Relaxed point defects in Ta3B2 (P4/mbm)

Each is one defect in a periodic cell, named by the atoms that it adds and removes. Nearby atoms may have rearranged, and its site needn't be the most stable one. Unless it was free, the lattice is the bulk crystal's, which may come from another functional.

One interstitial He atom (B32HeTa48), relaxed in r2SCAN with the lattice free:
81
Lattice="-6.186 -6.1906 -6.5911 -6.1889 6.1935 -6.591 6.186 6.1906 -6.5911" pbc="T T T"
B -6.87 3.765 -16.486
B -3.778 5.513 -16.481
Ta -7.287 1.989 -14.84
Ta -5.103 4.184 -14.838
Ta -2.014 5.092 -14.83
Ta -4.205 7.276 -14.825
B -8.616 0.662 -13.193
B -2.428 0.671 -13.185
B -5.508 2.413 -13.199
Ta -3.102 3.09 -13.186
B -6.851 3.767 -13.207
B -0.685 3.766 -13.188
B -3.776 5.508 -13.183
Ta -0.01 6.188 -13.185
B -2.431 6.857 -13.184
B -0.684 9.955 -13.184
Ta -8.202 -1.098 -11.54
Ta -2.007 -1.101 -11.54
Ta -10.394 1.086 -11.54
Ta -4.191 1.085 -11.54
Ta -7.218 1.925 -11.54
Ta -1.099 1.999 -11.54
He -8.646 3.318 -11.539
Ta -5.111 4.178 -11.54
Ta 1.07 4.191 -11.54
Ta -2.01 5.089 -11.54
Ta -4.197 7.285 -11.54
Ta -1.107 8.188 -11.54
Ta 1.083 10.378 -11.54
B -6.874 -2.425 -9.894
B -3.771 -0.676 -9.893
Ta -6.191 -0.011 -9.89
Ta -0.008 -0.004 -9.893
B -8.616 0.662 -9.886
B -2.428 0.671 -9.894
B -5.508 2.413 -9.88
B 0.654 2.416 -9.884
Ta -3.102 3.09 -9.893
B -6.851 3.767 -9.872
B -0.685 3.766 -9.892
B -3.776 5.509 -9.897
B 2.41 5.519 -9.886
Ta -0.01 6.188 -9.894
B -2.431 6.857 -9.895
B 0.664 8.611 -9.895
Ta 3.082 9.284 -9.891
Ta 3.063 3.082 -9.798
Ta -5.109 -2.002 -8.251
Ta -4.205 7.276 -8.254
Ta -7.288 -4.19 -8.245
Ta -2.002 -1.094 -8.247
Ta -4.194 1.091 -8.244
Ta -7.287 1.989 -8.239
Ta -1.102 2.001 -8.244
Ta -5.103 4.184 -8.241
Ta 1.077 4.189 -8.237
Ta -2.014 5.092 -8.249
Ta 4.184 5.097 -8.241
Ta 1.992 7.282 -8.244
Ta -3.123 -3.108 -6.69
B -5.532 -3.774 -6.604
B -3.776 -0.671 -6.602
Ta -0.006 0.002 -6.597
B -2.427 0.684 -6.601
B -5.522 2.42 -6.593
B 0.66 2.42 -6.592
Ta -3.104 3.093 -6.597
Ta 3.083 3.089 -6.595
B -0.688 3.766 -6.595
B -3.778 5.513 -6.598
B 2.415 5.514 -6.595
Ta -0.005 6.18 -6.598
Ta 6.178 6.186 -6.595
Ta -1.988 -0.997 -4.949
Ta -4.199 1.096 -4.949
Ta -1.102 2.01 -4.949
Ta 1.088 4.182 -4.949
Ta -0.006 0.002 -3.3
B -2.427 0.684 -3.296
B 0.66 2.42 -3.305
Ta 3.083 3.089 -3.302
